Relaxed structures: ScPtPd2

In ScPtPd2 at 10 GPa, every Pd atom was replaced by Li or Ni. Each began in the structure of ScPtPd2, and the atoms and the lattice relaxed at 10 GPa within its symmetry.

ScPtPd2 (P4/mmm), at 10 GPa, relaxed in MS-B86bl (VASP):
{"group": "P4/mmm", "cell": {"a": 3.919, "c": 3.876}, "sites": [["Pd", "2e", 0, 0.5, 0.5], ["Pt", "1c", 0.5, 0.5, 0], ["Sc", "1a", 0, 0, 0]]}

ScPtPd2 (P4/mmm), at 10 GPa, relaxed in HSE12 (our DFT code):
{"group": "P4/mmm", "cell": {"a": 3.916, "c": 3.889}, "sites": [["Pd", "2e", 0, 0.5, 0.5], ["Pt", "1c", 0.5, 0.5, 0], ["Sc", "1a", 0, 0, 0]]}

ScPtLi2 (P4/mmm), at 10 GPa, relaxed in r2SCAN (our DFT code):
{"group": "P4/mmm", "cell": {"a": 3.652, "c": 4.464}, "sites": [["Li", "2e", 0, 0.5, 0.5], ["Pt", "1c", 0.5, 0.5, 0], ["Sc", "1a", 0, 0, 0]]}

ScPtLi2 (P4/mmm), at 10 GPa, relaxed in PBEsol (our DFT code):
{"group": "P4/mmm", "cell": {"a": 3.638, "c": 4.386}, "sites": [["Li", "2e", 0, 0.5, 0.5], ["Pt", "1c", 0.5, 0.5, 0], ["Sc", "1a", 0, 0, 0]]}

ScPtLi2 (P4/mmm), at 10 GPa, relaxed in HSE06 (our DFT code):
{"group": "P4/mmm", "cell": {"a": 3.646, "c": 4.512}, "sites": [["Li", "2e", 0, 0.5, 0.5], ["Pt", "1c", 0.5, 0.5, 0], ["Sc", "1a", 0, 0, 0]]}

ScPtNi2 (P4/mmm), at 10 GPa, spin-polarized, relaxed in r2SCAN (our DFT code):
{"group": "P4/mmm", "cell": {"a": 3.739, "c": 3.707}, "sites": [["Ni", "2e", 0, 0.5, 0.5], ["Pt", "1c", 0.5, 0.5, 0], ["Sc", "1a", 0, 0, 0]]}

ScPtNi2 (P4/mmm), at 10 GPa, spin-polarized, relaxed in PBEsol (our DFT code):
{"group": "P4/mmm", "cell": {"a": 3.735, "c": 3.643}, "sites": [["Ni", "2e", 0, 0.5, 0.5], ["Pt", "1c", 0.5, 0.5, 0], ["Sc", "1a", 0, 0, 0]]}

ScPtNi2 (P4/mmm), at 10 GPa, spin-polarized, relaxed in MS-B86bl (VASP):
{"group": "P4/mmm", "cell": {"a": 3.751, "c": 3.692}, "sites": [["Ni", "2e", 0, 0.5, 0.5], ["Pt", "1c", 0.5, 0.5, 0], ["Sc", "1a", 0, 0, 0]]}

ScPtNi2 (P4/mmm), at 10 GPa, spin-polarized, relaxed in HSE06 (our DFT code):
{"group": "P4/mmm", "cell": {"a": 3.736, "c": 3.757}, "sites": [["Ni", "2e", 0, 0.5, 0.5], ["Pt", "1c", 0.5, 0.5, 0], ["Sc", "1a", 0, 0, 0]]}

ScPtNi2 (P4/mmm), at 10 GPa, spin-polarized, relaxed in HSE12 (our DFT code):
{"group": "P4/mmm", "cell": {"a": 3.706, "c": 3.91}, "sites": [["Ni", "2e", 0, 0.5, 0.5], ["Pt", "1c", 0.5, 0.5, 0], ["Sc", "1a", 0, 0, 0]]}
